Relaxed point defects in IrCo3Mn2Si2 (P-4m2)

Each is one defect in a periodic cell, named by the atoms that it adds and removes. Nearby atoms may have rearranged, and its site needn't be the most stable one. Unless it was free, the lattice is the bulk crystal's, which may come from another functional.

Cu in place of one Mn atom (Co24CuIr8Mn15Si16, net moment 77.1 μB), relaxed in r2SCAN:
64
Lattice="0 8.0583 -5.7316 8.0583 0 -5.7316 0 -8.0583 -5.7316" pbc="T T T"
Si 6.034 -0.007 -15.716
Co 6.045 -2.017 -14.326
Mn 6.046 0.001 -12.991
Co 2.014 -2.013 -11.463
Co 6.044 -2.016 -11.463
Ir 4.033 0 -11.465
Co 2.023 2.015 -11.462
Co 6.046 2.015 -11.465
Ir 4.033 4.029 -11.465
Ir 0 0.025 -11.444
Si 2.013 -4.029 -9.988
Si 6.034 -4.022 -9.985
Si 2.024 -0.007 -9.985
Si 6.045 0 -9.988
Si 2.024 4.036 -9.985
Si 6.045 4.029 -9.988
Mn 4.028 -6.044 -9.942
Mn 0 -2.01 -9.937
Mn 4.029 -2.015 -9.939
Cu 0 2.015 -9.928
Mn 4.03 2.015 -9.942
Mn 4.029 6.044 -9.939
Co 6.028 -6.044 -8.597
Co 4.025 -4.029 -8.597
Co 2.013 -2.017 -8.594
Co 6.045 -2.012 -8.594
Co 0 0.022 -8.618
Co 4.033 0 -8.597
Co 2.031 2.015 -8.597
Co 6.045 2.015 -8.601
Co 4.033 4.03 -8.597
Mn 2.013 -4.034 -7.251
Mn 6.046 -4.03 -7.26
Mn 2.012 0.001 -7.26
Mn 6.046 0.005 -7.251
Mn 2.012 4.028 -7.26
Mn 6.046 4.024 -7.251
Si 4.028 -6.044 -7.209
Si 0 -2.026 -7.201
Si 4.029 -2.015 -7.208
Si 0 2.015 -7.207
Si 4.03 2.015 -7.209
Si 4.029 6.044 -7.208
Ir 0 -4.054 -5.712
Co 2.014 -2.016 -5.731
Co 6.044 -2.013 -5.731
Ir 0 -0.005 -5.737
Ir 4.025 0 -5.733
Co 2.012 2.015 -5.733
Co 6.035 2.015 -5.73
Ir 0 4.034 -5.737
Ir 4.025 4.029 -5.733
Si 2.013 0 -4.256
Mn 0 -2.019 -4.205
Mn 0 2.015 -4.215
Co 0 -4.051 -2.886
Co 2.013 -2.012 -2.863
Co 0 0.002 -2.867
Co 4.025 0 -2.865
Co 2.013 2.015 -2.869
Co 0 4.027 -2.867
Si 0 -2.003 -1.469
Mn 2.013 0.005 -1.519
Si 0 2.015 -1.49

Cu in place of one Co atom (Co23CuIr8Mn16Si16, net moment 82 μB), relaxed in r2SCAN:
64
Lattice="0 8.0583 -5.7316 8.0583 0 -5.7316 0 -8.0583 -5.7316" pbc="T T T"
Si 6.046 0.001 -15.714
Mn 8.025 2.017 -15.649
Co 6.048 -2.012 -14.328
Co 4.033 0 -14.329
Co 6.049 2.017 -14.329
Mn 6.044 0 -12.981
Co 6.046 -6.041 -11.459
Ir 4.036 -4.025 -11.462
Co 2.019 -2.014 -11.465
Co 6.047 -2.013 -11.462
Ir 0.025 0.024 -11.462
Ir 4.012 0.022 -11.461
Cu 2.018 2.017 -11.461
Co 6.049 2.017 -11.459
Ir 4.012 4.011 -11.462
Co 6.049 6.047 -11.462
Si 2.019 -4.03 -9.992
Si 6.047 -4.025 -9.983
Si 6.049 0.001 -9.984
Si 6.048 4.034 -9.985
Mn 4.024 -6.041 -9.94
Mn 0.003 -2.008 -9.941
Mn 4.035 -2.009 -9.942
Si 2.018 -0.073 -9.944
Mn 4.07 2.016 -9.917
Si 2.018 4.105 -9.944
Mn 4.035 6.042 -9.943
Co 2.018 -6.041 -8.567
Co 0.004 -4.025 -8.597
Co 4.033 -4.025 -8.597
Co 2.019 -2.015 -8.594
Co 6.048 -2.012 -8.595
Co 0.002 0.003 -8.594
Co 4.036 0.002 -8.595
Co 2.019 2.017 -8.625
Co 6.044 2.017 -8.599
Co 0.002 4.031 -8.594
Co 4.036 4.031 -8.595
Co 2.019 6.047 -8.595
Mn 2.018 -3.99 -7.276
Mn 2.019 0.01 -7.253
Mn 6.052 0.001 -7.25
Mn 2.019 4.023 -7.252
Mn 6.051 4.033 -7.25
Si 4.107 -6.042 -7.248
Mn 6.044 -4.025 -7.249
Si 0.003 -2.011 -7.208
Si 4.036 -2.012 -7.207
Si 0.007 2.017 -7.2
Si 4.029 2.017 -7.201
Si 7.985 2.017 -7.248
Si 4.036 6.045 -7.208
Ir 0.024 -4.048 -5.731
Co 2.018 -2.011 -5.733
Ir 0.002 0 -5.73
Ir 4.036 0 -5.731
Co 2.018 2.017 -5.731
Ir 0.002 4.034 -5.729
Si 2.019 0.005 -4.261
Mn 0.003 -2.016 -4.21
Mn 0.012 2.017 -4.208
Co 0.004 0 -2.866
Si 0.003 -2.014 -1.477
Mn 2.018 -0.034 -1.543

Cu in place of one Ir atom (Co24CuIr7Mn16Si16, net moment 82 μB), relaxed in r2SCAN:
64
Lattice="0 8.0583 -5.7316 8.0583 0 -5.7316 0 -8.0583 -5.7316" pbc="T T T"
Si 6.018 0.002 -15.689
Co 6.05 -2.01 -14.33
Co 4.016 0.002 -14.315
Co 6.05 2.015 -14.33
Mn 6.046 0.002 -12.981
Co 6.07 -6.064 -11.462
Ir 4.033 -4.027 -11.462
Co 1.996 -1.99 -11.462
Co 6.047 -2.013 -11.462
Cu 0.004 0.002 -11.462
Ir 4.027 0.002 -11.462
Co 1.996 1.994 -11.462
Co 6.047 2.017 -11.462
Ir 4.033 4.031 -11.462
Co 6.07 6.068 -11.462
Si 2.019 -4.025 -9.987
Si 6.047 -4.029 -9.987
Mn 0.004 -1.979 -9.962
Si 2.049 0.002 -9.957
Si 6.048 0.002 -9.986
Mn 0.004 1.983 -9.961
Si 2.019 4.029 -9.987
Si 6.047 4.033 -9.987
Mn 4.033 -6.042 -9.939
Mn 4.033 -2.012 -9.939
Mn 4.033 2.017 -9.939
Mn 4.033 6.046 -9.939
Co 2.016 -6.044 -8.593
Co 0.004 -4.01 -8.608
Co 4.033 -4.027 -8.596
Co 2.016 -2.01 -8.599
Co 6.05 -2.01 -8.593
Co 0.004 0.002 -8.61
Co 4.05 0.002 -8.584
Co 2.016 2.015 -8.599
Co 6.05 2.014 -8.593
Co 0.004 4.014 -8.608
Co 4.033 4.031 -8.596
Co 2.016 6.048 -8.593
Mn 2.018 -4.027 -7.253
Mn 6.048 -4.027 -7.253
Mn 2.018 4.031 -7.253
Mn 6.048 4.031 -7.253
Si 4.031 -6.041 -7.205
Si 0.004 -2.012 -7.206
Si 4.035 -2.013 -7.205
Mn 2.02 0.002 -7.25
Mn 6.081 0.002 -7.231
Si 0.004 2.017 -7.206
Si 4.035 2.018 -7.205
Si 4.031 6.045 -7.205
Ir 0.004 -4.033 -5.729
Co 2.019 -2.013 -5.73
Ir 0.004 0.002 -5.73
Ir 4.039 0.002 -5.731
Co 2.019 2.017 -5.73
Ir 0.004 4.037 -5.73
Si 2.018 0.002 -4.254
Mn 0.004 -2.014 -4.211
Mn 0.004 2.018 -4.211
Co 0.004 0.002 -2.851
Si 0.004 -2.042 -1.503
Mn 1.985 0.002 -1.499
Si 0.004 2.047 -1.503

Cu in place of one Si atom (Co24CuIr8Mn16Si15, net moment 77.4 μB), relaxed in r2SCAN:
64
Lattice="0 8.0583 -5.7316 8.0583 0 -5.7316 0 -8.0583 -5.7316" pbc="T T T"
Si 6.047 0.008 -15.714
Co 6.046 -2.009 -14.325
Co 4.033 0.001 -14.327
Mn 6.08 0.036 -12.982
Ir 4.032 -4.023 -11.465
Co 2.024 -2.006 -11.461
Co 6.042 -2.019 -11.461
Ir 4.034 -0.001 -11.465
Co 6.019 2.017 -11.423
Si 2.02 -4.027 -9.982
Si 6.047 -4.033 -9.982
Si 2.019 0.008 -9.982
Si 6.047 0.002 -9.982
Si 2.019 4.026 -9.982
Si 6.046 4.032 -9.982
Mn 4.017 -6.042 -9.949
Mn 0.004 -2.005 -9.934
Mn 4.033 -2.012 -9.938
Mn 0.004 2.017 -9.909
Mn 4.049 2.017 -9.949
Mn 4.033 6.046 -9.938
Co 2.015 -6.042 -8.593
Co 5.985 -6.041 -8.645
Co 0.004 -4.028 -8.59
Co 4.033 -4.025 -8.595
Co 2.02 -2.009 -8.593
Co 6.046 -2.016 -8.593
Co 0.004 -0.039 -8.624
Co 4.033 0 -8.595
Co 2.081 2.017 -8.644
Co 6.051 2.017 -8.593
Co 4.033 4.033 -8.595
Co 2.02 6.043 -8.593
Mn 2.02 -4.027 -7.253
Mn 1.986 0.036 -7.25
Mn 6.046 0.002 -7.253
Mn 1.986 3.998 -7.25
Mn 6.046 4.032 -7.253
Si 4.046 -6.041 -7.211
Mn 6.08 -4.061 -7.25
Si 0.004 -2.008 -7.208
Si 4.033 -2.012 -7.208
Cu 0.004 2.017 -7.22
Si 4.021 2.017 -7.211
Si 4.033 6.046 -7.208
Ir 0.004 -8.055 -5.736
Co 2.024 -6.042 -5.737
Ir 0.004 -4.029 -5.736
Ir 4.034 -4.023 -5.734
Co 2.024 -2.018 -5.73
Co 6.042 -2.006 -5.73
Ir 0.004 -0.053 -5.683
Ir 4.032 -0.002 -5.734
Co 2.047 2.017 -5.692
Co 6.042 2.017 -5.737
Ir 0.004 4.086 -5.683
Si 2.02 0.002 -4.251
Mn 0.004 -2.02 -4.203
Mn 0.004 2.017 -4.249
Co 0.004 -3.986 -2.893
Co 0.004 0.003 -2.858
Si 0.004 -2.017 -1.477
Mn 2.02 0.002 -1.521
Si 0.004 2.017 -1.48
